Relaxed surfaces of CuAsSe (Pnma)

Miller indices refer to the conventional cell with roughly a = 11.8 Å, b = 3.9 Å, c = 5.6 Å. A slab's termination, or an adsorbate's site, needn't be the most stable one. Unless it was free, the lattice is the bulk crystal's, which may come from another functional.

A (013) slab (28 As, 28 Cu and 28 Se atoms), relaxed in r2SCAN:
84
Lattice="11.7531 0 0 0 13.0205 0 0 0 24.9828" pbc="T T F"
Se 2.894 0.609 7.043
Se 2.982 7.119 7.043
As 5.3 0.613 7.161
As 0.576 7.123 7.161
Se 7.687 4.345 7.619
As 11.721 4.813 7.634
Se 9.942 10.855 7.619
As 5.909 11.323 7.634
Cu 3.634 5.258 8.261
Cu 2.243 11.769 8.261
Cu 8.194 6.328 8.59
Cu 9.436 12.838 8.59
As 5.596 4.162 8.867
Cu 9.758 4.313 8.876
As 0.281 10.672 8.867
Cu 7.872 10.823 8.876
Se 1.775 3.978 8.957
Se 4.102 10.488 8.957
Cu 2.078 1.523 9.097
Cu 3.799 8.033 9.097
As 5.877 1.701 9.383
As -0.001 8.211 9.383
Se 9.803 1.855 9.507
Se 7.826 8.366 9.507
As 0.184 1.109 10.455
As 5.692 7.619 10.455
Cu 7.815 1.045 10.608
Se 3.897 1.209 10.633
Cu 9.815 7.556 10.608
Se 1.979 7.719 10.633
Cu 2.039 5.341 10.895
Cu 3.837 11.851 10.895
As 6.12 5.207 11.073
Se 9.853 5.207 11.112
Se 7.777 11.717 11.112
As 11.51 11.717 11.073
As 0.189 4.731 12.243
Se 3.989 4.83 12.21
As 5.688 11.241 12.243
Se 1.888 11.341 12.21
Cu 7.941 4.496 12.364
Cu 9.689 11.006 12.364
Cu 3.812 2.502 12.618
Cu 2.064 9.013 12.618
As 11.564 2.268 12.739
As 6.065 8.778 12.739
Se 7.764 2.168 12.773
Se 9.865 8.678 12.773
Se 1.9 1.792 13.871
As 5.633 1.792 13.91
As 0.243 8.302 13.91
Se 3.976 8.302 13.871
Cu 9.714 1.657 14.088
Cu 7.916 8.168 14.088
Se 7.856 5.789 14.35
Cu 3.939 5.953 14.375
Se 9.774 12.3 14.35
Cu 1.938 12.463 14.375
As 11.569 5.89 14.528
As 6.061 12.4 14.528
Se 1.95 5.143 15.476
Se 3.927 11.653 15.476
As 5.876 5.298 15.6
As 0.001 11.808 15.6
Cu 9.675 5.476 15.886
Cu 7.954 11.986 15.886
Se 9.978 3.02 16.026
Se 7.651 9.531 16.026
Cu 1.996 2.685 16.107
As 6.157 2.837 16.116
Cu 3.881 9.196 16.107
As 11.473 9.347 16.116
Cu 3.56 0.671 16.393
Cu 2.317 7.181 16.393
Cu 8.119 1.74 16.722
Cu 9.511 8.25 16.722
As 0.032 2.185 17.349
As 5.844 8.696 17.349
Se 4.066 2.653 17.364
Se 1.811 9.164 17.364
As 6.453 6.386 17.822
As 11.177 12.896 17.822
Se 8.859 6.39 17.94
Se 8.771 12.9 17.94

A (312) slab (24 As, 24 Cu and 24 Se atoms), relaxed in r2SCAN:
72
Lattice="9.6252 0 0 -0.0395 13.5885 0 0 0 24.2833" pbc="T T F"
Se 0.379 12.518 6.849
Se 6.627 1.213 7.109
As 3.571 3.199 7.09
Se 3.146 5.571 7.187
As 3.598 10.082 7.228
As 5.983 10.098 7.228
As 5.968 3.471 7.34
Se 9.517 7.952 7.37
Cu 8.841 0.736 7.546
Cu 2.469 12.081 7.641
Cu 7.222 8.192 7.841
Cu 0.997 5.942 7.978
Cu 9.193 11.591 8.833
As 0.368 2.107 9.037
Cu 5.946 13.564 9.034
Se 6.798 11.337 9.139
Se 3.559 13.568 9.092
Se 9.317 4.456 9.229
As 2.919 8.861 9.224
As 0.423 9.343 9.216
As 2.874 2.306 9.35
Cu 6.92 4.446 9.275
Cu 3.677 6.619 9.256
Se 6.099 6.734 9.303
As 6.828 0.988 10.992
Cu 2.698 12.447 11.001
Se 0.303 12.497 11.002
As 9.339 7.767 11.113
Cu 5.932 10.278 11.091
Se 6.12 3.284 11.205
Se 2.94 5.517 11.248
Cu 0.532 5.557 11.184
As 6.819 8.089 11.185
Se 3.549 10.209 11.157
As 9.349 1.222 11.306
Cu 3.736 3.252 11.331
Se 0.334 9.11 13.035
Cu 9.164 11.375 12.952
As 3.551 13.404 12.978
Se 9.351 4.418 13.126
As 6.08 6.537 13.098
Cu 2.742 9.069 13.099
Se 6.779 11.342 13.078
Cu 6.968 4.349 13.193
As 3.561 6.859 13.17
As 6.111 0.05 13.291
Se 2.971 2.129 13.282
Cu 0.577 2.179 13.282
As 0.401 12.32 14.934
Se 6.8 7.893 14.98
Cu 9.222 8.008 15.027
Cu 5.979 10.181 15.008
Se 6.101 3.29 15.144
As 2.852 5.284 15.067
As 0.355 5.765 15.059
Se 3.582 10.171 15.054
Cu 6.953 1.062 15.249
Se 9.341 1.058 15.192
As 2.906 12.519 15.246
Cu 3.706 3.036 15.451
Cu 2.277 8.685 16.306
Cu 5.677 6.435 16.442
Cu 0.805 2.545 16.642
Cu 4.098 0.302 16.737
Se 3.383 6.675 16.913
As 6.932 11.156 16.943
As 6.916 4.529 17.056
As 9.302 4.545 17.055
Se 0.129 9.055 17.096
As 9.329 11.427 17.194
Se 6.272 13.414 17.174
Se 2.896 2.108 17.434

A (321) slab (28 As, 28 Cu and 28 Se atoms), relaxed in r2SCAN:
84
Lattice="11.8287 0 0 -3.9643 12.9974 0 0 0 24.8025" pbc="T T F"
Se 3.857 1.476 7.074
As 5.918 2.794 7.2
Se 7.096 11.24 7.23
As 4.767 9.894 7.276
As -0.659 3.287 7.464
Se 2.132 5.243 7.55
As 8.781 9.564 7.537
Se 5.461 7.67 7.576
Cu 7.6 1.511 8.137
Cu 0.529 6.7 8.267
Cu 0.191 12.477 8.254
Cu -1.554 5.12 8.48
Se 2.557 12.46 8.612
Se 9.823 1.678 8.768
Cu 4.055 6.079 8.766
As -1.176 10.648 8.779
As 1.26 3.49 8.945
Cu 7.375 8.269 8.912
Cu 2.758 1.596 9.167
As 5.419 4.132 9.195
Cu 7.058 12.614 9.157
Se 8.516 6.25 9.407
Se 0.073 8.616 9.42
As 3.648 10.421 9.427
Se 1.138 0.3 10.391
Cu -1.159 6.785 10.441
As 7.544 4.349 10.564
Cu 2.145 9.035 10.633
As 5.658 11.327 10.578
Cu 5.753 0.448 10.661
Se 4.446 2.47 10.66
As 0.302 4.955 10.849
Cu 9.061 2.549 10.862
Se 3.396 7.021 10.881
Se 6.732 9.204 11.021
As -1.835 11.189 11.106
As 0.358 12.065 11.962
Se 7.655 1.033 12.104
Cu 5.359 7.587 12.112
Se -0.905 3.313 12.188
As 2.367 5.339 12.292
Cu 0.442 1.35 12.444
Cu 8.658 9.707 12.358
As 6.733 5.718 12.511
Se -1.824 7.744 12.614
Cu 3.741 3.471 12.691
Se 1.446 10.024 12.698
As 4.778 11.99 12.84
As 6.971 12.866 13.696
Se 2.368 1.854 13.781
Se 5.704 4.036 13.922
Cu 0.039 8.509 13.94
As 8.798 6.102 13.954
Se 4.655 8.587 14.142
Cu 3.347 10.61 14.141
Cu 6.955 2.023 14.17
As 1.556 6.709 14.238
As -0.522 12.728 14.225
Cu 10.259 4.272 14.362
Se 7.962 10.758 14.412
As 5.453 0.636 15.375
Se 9.027 2.441 15.382
Se 0.584 4.808 15.395
As 3.681 6.925 15.608
Cu 6.342 9.461 15.635
Cu -1.922 11.441 15.646
Cu 1.725 2.789 15.891
As 7.84 7.567 15.857
As 10.276 0.41 16.024
Cu 5.045 4.978 16.037
Se -0.723 9.38 16.034
Se 2.579 11.595 16.19
Cu -1.174 5.937 16.322
Cu 8.571 4.357 16.536
Cu 4.945 11.578 16.548
Cu 1.5 9.547 16.665
Se 3.639 3.387 17.226
As 0.319 1.493 17.265
Se 6.968 5.814 17.253
As -2.069 7.771 17.339
As 4.334 1.164 17.527
As 3.182 8.263 17.602
Se -1.961 12.815 17.573
Se 5.243 9.582 17.728

A (411) slab (20 As, 20 Cu and 20 Se atoms), relaxed in r2SCAN:
60
Lattice="6.82 0 0 2.199 17.4021 0 0 0 24.9324" pbc="T T F"
Se 6.46 17.313 7.222
Se 1.555 8.175 7.411
As 2.143 5.904 8.001
As 2.645 14.992 8.115
As 6.738 4.9 8.305
Cu 6.336 8.687 8.382
As 7.622 13.523 8.372
Cu 8.451 17.155 8.393
Se 4.759 10.397 8.563
Cu 3.428 1.247 8.858
Se 1.076 1.419 8.93
Cu 6.531 15.601 8.884
Cu 2.478 9.672 9.091
Se 5.654 6.705 9.486
Se 4.399 14.898 9.776
As 8.048 11.606 9.867
Cu 3.419 6.079 9.982
As 6.959 3.271 10.229
As 4.56 2.421 10.498
Cu 3.214 16.933 10.468
As 5.599 11.33 10.584
Se 2.374 8.034 10.87
Se 7.76 16.336 11.186
Cu 6.944 7.396 11.364
Cu 4.347 13.163 11.395
Se 3.535 4.337 11.583
Se 2.106 12.578 11.934
As 5.743 9.274 12.077
Cu 1.32 3.723 12.218
As 4.68 0.794 12.43
As 2.195 0.046 12.502
Cu 7.755 14.518 12.715
As 3.332 8.968 12.856
Se 6.969 5.664 12.999
Se 5.54 13.905 13.349
Cu 4.727 5.079 13.537
Cu 2.131 10.845 13.568
Se 1.315 1.906 13.747
Se 6.701 10.208 14.063
As 3.476 6.912 14.348
As 4.515 15.82 14.435
Cu 5.861 1.309 14.464
As 2.116 14.971 14.703
Cu 5.655 12.162 14.95
As 1.027 6.636 15.066
Se 4.675 3.344 15.156
Se 3.421 11.536 15.447
Cu 6.597 8.57 15.841
Cu 2.544 2.641 16.048
Se 7.999 16.823 16.002
Cu 5.646 16.995 16.075
Se 4.316 7.845 16.37
Cu 0.623 1.086 16.539
As 1.452 4.719 16.56
Cu 2.739 9.555 16.55
As 2.337 13.342 16.627
As 6.43 3.25 16.817
As 6.932 12.337 16.931
Se 7.52 10.067 17.522
Se 2.615 0.929 17.711
